Relaxed structures from a DFT study of an O vacancy holding one H in amorphous In-Ga-Zn oxide (In:Ga:Zn = 1:4:1)

They can include metastable forms and reference structures, such as a clean host or a free molecule. Learned potentials proposed many of the starting structures, and made any amorphous part.

A periodic cell (Ga48HIn12O101Zn12, charge +1), relaxed in HSE06:
174
Lattice="12.9088 0 0 0 12.9088 0 0 0 12.9088" pbc="T T T"
In 2.358 10.01 0.04
O 7.868 1.494 0.052
O 10.766 9.324 0.32
In 1.284 0.205 0.411
Ga 7.067 4.313 0.397
O 6.76 6.18 0.423
O 12.31 1.221 0.724
O 12.755 3.715 0.911
Zn 10.549 0.265 1.098
Ga 0.827 5.248 1.121
Ga 6.789 9.226 1.136
O 0.054 11.408 1.144
Ga 8.889 6.645 1.178
O 9.827 2.141 1.346
O 7.944 10.631 1.263
O 3.811 2.387 1.52
O 4.206 6.341 1.476
In 11.917 7.9 1.457
O 2.893 12.581 1.507
Ga 4.636 0.622 1.56
O 8.74 4.874 1.57
O 6.551 3.319 1.823
Ga 7.845 1.881 1.962
Ga 11.584 2.637 1.99
O 7.688 7.835 2.033
O 2.397 9.713 2.041
O 0.666 6.796 2.105
Ga 5.927 6.823 2.074
O 5.314 8.707 2.156
O 6.494 0.65 2.258
O 10.238 7.144 2.358
Ga 0.746 10.516 2.616
O 1.684 4.473 2.735
O 9.533 12.654 2.74
Ga 2.758 2.978 2.889
H 4.573 12.461 2.887
Zn 3.254 5.675 3.014
Ga 3.716 8.984 3.077
O 12.709 9.044 3.081
Ga 8.442 11.18 3.053
O 11.185 4.01 3.204
Ga 9.388 4.39 3.218
O 11.904 1.35 3.507
Zn 2.857 12.701 3.532
O 1.952 1.542 3.627
O 6.003 5.853 3.632
O 8.339 2.851 3.685
In 6.136 3.672 3.839
O 2.928 7.42 3.788
Ga 0.877 7.67 3.84
O 9.441 9.956 3.943
O 3.981 3.958 3.987
In 9.074 7.898 3.975
O 1.347 11.551 3.951
Ga 10.694 0.094 4.135
O 6.974 11.328 4.136
Zn 5.85 12.897 4.057
Zn 12.779 4.612 4.169
O 8.839 5.709 4.427
O 4.278 9.967 4.486
Ga 0.443 1.571 4.649
O 11.579 11.517 4.678
O 12.766 6.403 4.763
Zn 6.221 9.7 4.811
O 6.144 1.777 4.965
O 7.229 8.087 5.01
O 4.059 12.74 5.238
O 0.394 3.216 5.415
Ga 6.205 6.58 5.399
O 1.424 8.502 5.45
O 10.516 8.269 5.524
Ga 10.647 10.118 5.545
Ga 0.42 11.41 5.547
O 9.762 0.601 5.647
In 8.105 1.816 5.653
Ga 2.968 7.51 5.839
Ga 3.846 4.383 5.862
Ga 3.645 11.046 5.873
O 0.457 0.342 6.043
O 5.684 4.739 5.99
Ga 11.717 7.054 6.093
O 4.803 7.562 6.072
Ga 8.918 5.318 6.209
O 2.632 5.698 6.217
Zn 4.497 1.333 6.458
O 8.245 3.644 6.528
O 3.089 2.906 6.609
O 1.989 10.941 6.616
O 10.617 5.667 6.666
O 12.419 10.195 6.65
O 9.548 10.876 6.897
Ga 1.342 3.372 7.004
O 4.896 10.406 7.075
O 7.549 6.105 7.226
Ga 1.08 9.376 7.29
Ga 9.95 12.624 7.367
O 5.782 2.392 7.632
Ga 6.671 4.037 7.618
O 12.491 7.521 7.745
O 2.443 8.1 7.686
Zn 5.295 8.563 7.677
O 0.377 4.69 7.825
Ga 0.335 0.409 7.873
O 8.572 0.991 7.929
Zn 11.371 4.733 8.107
In 1.498 6.331 8.202
O 11.501 0.069 8.298
O 4.415 0.212 8.252
O 0.837 2.143 8.338
O 10.921 2.945 8.591
O 6.989 8.745 8.613
In 8.608 10.048 8.646
Ga 5.014 11.447 8.583
O 9.474 8.076 8.699
Ga 7.841 7.138 8.757
Ga 9.233 2.428 9.004
Ga 11.156 7.479 9.038
O 6.848 11.435 8.965
O 8.007 3.73 9.106
O 5.702 4.639 9.141
Ga 5.088 1.685 9.168
O 4.589 7.539 9.171
O 1.421 12.682 9.2
O 2.799 5.076 9.305
O 1.346 9.753 9.302
O 9.375 11.858 9.407
Ga 7.829 0.011 9.469
Ga 12.455 2.726 9.559
Ga 4.415 5.796 9.63
O 10.937 5.78 9.688
In 3.068 8.716 9.882
O 4.463 10.382 10.006
O 6.561 1.153 10.215
Zn 2.098 1.26 10.228
Ga 1.02 11.256 10.244
O 3.749 2.231 10.268
O 1.332 7.058 10.304
O 7.368 6.342 10.387
Ga 7.004 4.36 10.527
In 10.936 12.793 10.466
O 9.32 1.391 10.58
O 11.507 8.344 10.629
O 12.409 1.333 10.776
O 0.174 3.898 10.822
Zn 1.645 5.075 10.848
Zn 6.194 10.268 10.866
O 12.232 11.239 10.971
O 8.782 9.71 11.182
O 4.713 6.217 11.457
Ga 0.144 7.725 11.482
In 10.8 5.281 11.674
Ga 6.34 7.075 11.723
Ga 10.012 8.513 11.721
O 7.17 11.828 11.706
O 1.96 11.637 11.81
O 5.819 3.716 11.944
O 8.344 4.106 11.901
Ga 6.578 0.644 12.015
O 10.886 3.285 11.969
O 1.79 1.906 12.149
O 3.19 8.385 12.06
Ga 9.268 2.478 12.22
In 3.985 2.645 12.301
Ga 12.745 2.606 12.251
O 6.345 8.837 12.28
O 9.516 6.863 12.358
Ga 8.67 11.067 12.452
O 10.26 11.992 12.529
O 4.904 0.738 12.643
O 2.174 5.352 12.718
O 12.339 6.419 12.656
Ga 3.475 6.666 12.744
O 0.435 9.114 12.66
Ga 11.997 10.591 12.674

A periodic cell (Ga48HIn12O101Zn12, charge +1), relaxed in r2SCAN:
174
Lattice="12.9088 0 0 0 12.9088 0 0 0 12.9088" pbc="T T T"
O 10.564 9.295 0.236
O 7.767 1.915 0.252
Ga 7.058 4.016 0.413
O 6.785 5.995 0.405
In 1.813 0.68 0.596
O 12.646 1.302 0.763
O 12.78 3.8 0.829
Ga 8.824 6.476 0.991
Ga 6.721 9.145 1.049
Zn 11.117 0.055 1.227
O 10.068 1.866 1.248
O 3.167 2.518 1.175
Ga 1.08 5.071 1.234
O 7.796 10.619 1.186
In 11.909 7.805 1.259
O 12.459 11.455 1.391
O 8.667 4.689 1.49
O 4.238 6.214 1.464
Ga 5.191 1.615 1.631
O 5.943 3.359 1.809
H 2.534 12.519 1.806
Ga 11.701 2.624 1.926
O 0.721 6.72 1.946
O 7.662 7.75 1.922
Ga 5.948 6.707 2.047
O 2.356 9.842 1.951
Ga 8.322 1.455 2.124
O 5.28 8.643 2.132
O 6.681 0.595 2.246
O 10.198 7.014 2.167
Ga 0.611 10.505 2.567
O 9.276 12.743 2.797
O 1.714 4.391 2.895
Ga 2.862 2.771 2.996
Zn 3.378 5.537 3.043
O 12.682 8.935 2.984
Ga 3.63 8.972 2.953
Ga 8.203 11.2 2.998
O 4.199 1.223 3.122
O 11.224 3.968 3.133
Ga 9.414 4.319 3.139
O 11.71 1.293 3.519
O 1.617 1.545 3.545
O 8.318 2.807 3.482
O 6.016 5.779 3.639
O 2.929 7.343 3.67
Ga 0.858 7.553 3.661
Zn 2.74 12.832 3.65
In 9.018 7.864 3.767
In 6.238 3.573 3.903
O 9.259 9.98 3.858
O 1.276 11.512 3.924
Zn 5.683 0.034 3.954
O 4.008 3.91 4.037
O 6.676 11.272 3.997
Zn 12.867 4.534 4.107
Ga 10.453 0.133 4.225
O 8.843 5.676 4.3
O 4.117 9.829 4.489
O 12.731 6.347 4.645
O 11.406 11.544 4.629
Ga 0.22 1.556 4.681
Zn 6.083 9.593 4.689
O 7.197 8.063 4.92
O 6.126 1.681 5.011
O 1.43 8.391 5.299
O 3.934 12.62 5.262
Ga 6.203 6.555 5.379
O 10.421 8.232 5.354
Ga 10.482 10.096 5.438
O 0.262 3.182 5.491
Ga 0.271 11.426 5.471
Ga 3.005 7.478 5.666
O 9.596 0.579 5.783
Ga 3.811 4.358 5.871
Ga 11.621 7.006 5.919
Ga 3.516 10.937 5.881
O 5.619 4.756 6.035
O 4.794 7.562 6.038
O 0.367 0.308 6.067
Ga 8.892 5.285 6.084
In 7.806 1.618 6.187
O 2.617 5.721 6.215
O 8.11 3.653 6.31
Zn 4.47 1.26 6.398
O 12.27 10.116 6.476
O 3.081 2.858 6.619
O 10.59 5.607 6.553
O 1.823 10.854 6.594
Ga 0.894 9.183 6.906
O 9.477 10.84 6.884
Ga 1.314 3.295 7.012
O 7.529 6.11 7.144
O 4.826 10.373 7.079
O 5.965 2.307 7.535
Ga 9.918 12.564 7.475
Ga 6.678 4.088 7.559
O 12.445 7.534 7.558
O 2.271 8.24 7.746
Zn 5.229 8.548 7.663
O 0.359 4.623 7.84
Ga 0.339 0.284 7.914
Zn 11.33 4.688 8.01
O 8.549 0.935 8.109
In 1.494 6.309 8.132
O 4.485 0.204 8.22
O 11.511 12.896 8.348
O 0.874 2.045 8.364
O 10.896 2.903 8.562
O 9.412 8.057 8.556
In 8.607 10.029 8.649
Ga 5.007 11.414 8.599
Ga 7.817 7.091 8.714
O 6.904 8.713 8.749
Ga 11.13 7.508 8.906
O 8.069 3.767 8.996
O 4.511 7.404 9.043
Ga 5.196 1.699 9.104
Ga 9.232 2.4 9.123
O 5.673 4.502 9.103
O 6.836 11.368 9.064
O 1.494 12.559 9.211
O 2.729 5.019 9.305
O 9.409 11.825 9.428
Ga 12.453 2.744 9.509
O 10.892 5.813 9.526
Ga 4.383 5.671 9.587
Ga 7.816 12.791 9.808
In 3.057 8.605 9.874
Zn 2.164 1.326 10.002
O 4.472 10.251 9.956
O 3.803 2.278 10.096
O 6.604 1.276 10.238
O 1.242 7.061 10.18
O 7.325 6.264 10.299
O 11.408 8.529 10.427
Ga 7.05 4.291 10.475
O 1.402 9.658 10.483
Zn 6.286 9.719 10.503
In 10.93 12.806 10.543
Ga 1.08 11.456 10.587
O 9.328 1.395 10.707
O 12.374 1.376 10.746
O 0.065 3.998 10.754
Zn 1.515 5.208 10.845
O 8.63 9.726 11.122
O 12.243 11.32 11.103
Ga 0.166 8.118 11.25
O 4.697 6.107 11.403
In 10.996 5.319 11.531
Ga 9.926 8.491 11.611
Ga 6.353 6.878 11.732
O 7.434 12.225 11.672
O 8.35 4.078 11.822
O 1.794 2.016 11.851
O 5.827 3.655 11.862
O 10.928 3.343 12.031
Ga 6.592 0.926 12.085
In 3.842 2.902 12.109
O 3.187 8.241 12.107
O 2.041 11.87 12.132
Ga 12.794 2.631 12.188
O 9.464 6.799 12.183
O 6.317 8.669 12.202
Ga 9.348 2.519 12.305
O 12.34 6.681 12.353
Ga 8.651 11.085 12.457
O 10.247 12.003 12.61
O 2.264 5.175 12.67
Ga 3.501 6.556 12.745
O 4.935 1.058 12.789
O 0.266 9.189 12.833
In 2.267 9.92 12.786
Ga 11.812 10.623 12.769

A periodic cell (Ga48HIn12O101Zn12, charge +1), relaxed in HSE06:
174
Lattice="12.9088 0 0 0 12.9088 0 0 0 12.9088" pbc="T T T"
O 10.584 9.292 0.237
O 7.779 1.906 0.251
Ga 7.051 4.021 0.409
O 6.779 5.99 0.409
In 1.799 0.674 0.581
O 12.65 1.308 0.767
O 12.779 3.794 0.834
Ga 8.828 6.481 1.001
Ga 6.725 9.142 1.044
Zn 11.125 0.056 1.214
O 10.072 1.865 1.248
O 3.18 2.508 1.157
Ga 1.064 5.078 1.233
O 7.806 10.609 1.186
In 11.905 7.813 1.267
O 12.47 11.453 1.379
O 8.665 4.701 1.496
O 4.24 6.234 1.457
Ga 5.203 1.601 1.628
O 5.951 3.344 1.802
H 2.513 12.523 1.781
Ga 11.694 2.627 1.925
O 7.655 7.745 1.917
O 2.371 9.854 1.937
O 0.678 6.704 1.971
Ga 5.95 6.706 2.045
Ga 8.328 1.46 2.125
O 5.285 8.646 2.123
O 6.692 0.598 2.248
O 10.19 7.041 2.173
Ga 0.628 10.512 2.553
O 9.278 12.748 2.808
O 1.722 4.388 2.876
Ga 3.634 8.972 2.939
Ga 2.868 2.768 2.975
Zn 3.372 5.534 3.021
O 12.704 8.944 2.973
Ga 8.215 11.2 2.996
O 4.203 1.218 3.108
O 11.216 3.965 3.132
Ga 9.408 4.325 3.14
O 11.709 1.299 3.533
O 8.31 2.818 3.472
O 1.628 1.557 3.56
O 6.022 5.767 3.63
O 2.922 7.346 3.651
Ga 0.843 7.553 3.669
Zn 2.737 12.845 3.666
In 9.019 7.867 3.775
In 6.23 3.562 3.886
O 9.257 9.977 3.864
O 1.268 11.52 3.915
Zn 5.698 0.041 3.956
O 4.011 3.906 4.027
O 6.689 11.272 3.99
Zn 12.853 4.541 4.115
Ga 10.45 0.142 4.234
O 8.855 5.675 4.312
O 4.122 9.825 4.474
Ga 0.224 1.558 4.683
O 12.721 6.353 4.66
Zn 6.091 9.597 4.679
O 11.395 11.555 4.652
O 7.193 8.049 4.904
O 6.139 1.691 5.016
O 1.444 8.37 5.305
O 3.948 12.613 5.257
Ga 6.199 6.547 5.364
O 10.423 8.237 5.351
Ga 10.482 10.098 5.444
O 0.265 3.181 5.492
Ga 0.273 11.427 5.465
Ga 3.014 7.453 5.633
O 9.573 0.577 5.785
Ga 3.817 4.35 5.861
Ga 11.61 7.008 5.934
Ga 3.528 10.929 5.867
O 5.622 4.756 6.03
O 4.794 7.555 6.027
O 0.366 0.306 6.069
Ga 8.889 5.284 6.093
In 7.806 1.632 6.199
O 2.635 5.717 6.213
O 8.116 3.653 6.333
Zn 4.468 1.256 6.401
O 12.286 10.11 6.462
O 3.073 2.864 6.615
O 10.579 5.615 6.572
O 1.835 10.845 6.567
Ga 0.908 9.185 6.895
O 9.483 10.834 6.898
Ga 1.31 3.304 7.014
O 4.831 10.365 7.068
O 7.533 6.107 7.153
O 5.961 2.312 7.542
Ga 9.905 12.566 7.473
Ga 6.673 4.092 7.565
O 12.43 7.537 7.563
Zn 5.218 8.538 7.662
O 0.374 4.648 7.824
O 2.249 8.246 7.772
Ga 0.318 0.298 7.912
Zn 11.346 4.702 8.023
O 8.545 0.932 8.111
In 1.503 6.32 8.14
O 4.506 0.191 8.213
O 11.494 0.003 8.347
O 0.851 2.057 8.366
O 10.885 2.922 8.58
O 9.41 8.061 8.575
Ga 5.017 11.401 8.585
Ga 7.819 7.09 8.719
O 6.907 8.709 8.747
In 8.608 10.024 8.653
Ga 11.129 7.514 8.913
O 8.049 3.748 9.01
O 4.49 7.414 9.049
Ga 5.207 1.677 9.103
Ga 9.224 2.396 9.127
O 5.674 4.526 9.101
O 6.841 11.355 9.062
O 1.467 12.566 9.207
O 2.731 5.038 9.313
O 9.406 11.821 9.43
Ga 12.43 2.73 9.525
O 10.903 5.823 9.542
Ga 4.382 5.684 9.594
Ga 7.814 12.773 9.809
In 3.045 8.614 9.875
O 4.467 10.248 9.936
Zn 2.153 1.331 9.995
O 3.813 2.249 10.095
O 6.606 1.251 10.241
O 1.232 7.063 10.186
O 7.325 6.266 10.305
O 11.409 8.526 10.435
Ga 7.04 4.294 10.477
O 1.401 9.661 10.485
Zn 6.268 9.702 10.495
In 10.922 12.797 10.543
Ga 1.075 11.453 10.581
O 9.338 1.4 10.711
O 12.35 1.375 10.763
O 0.068 3.982 10.753
Zn 1.508 5.208 10.848
O 8.65 9.72 11.135
O 12.242 11.325 11.101
Ga 0.162 8.114 11.256
O 4.698 6.121 11.405
In 10.995 5.333 11.537
Ga 9.938 8.487 11.621
Ga 6.356 6.873 11.739
O 7.451 12.215 11.672
O 1.794 2.006 11.849
O 8.33 4.071 11.83
O 5.816 3.655 11.86
O 10.921 3.369 12.04
Ga 6.618 0.911 12.089
In 3.869 2.841 12.1
O 3.191 8.258 12.103
O 2.037 11.862 12.123
Ga 12.788 2.637 12.193
O 9.467 6.801 12.196
O 6.326 8.665 12.2
Ga 9.348 2.529 12.302
O 12.32 6.693 12.364
Ga 8.662 11.075 12.458
O 10.254 11.994 12.608
O 2.233 5.227 12.679
Ga 3.499 6.57 12.741
O 4.962 1.036 12.79
O 0.275 9.188 12.83
In 2.264 9.923 12.778
Ga 11.823 10.62 12.764
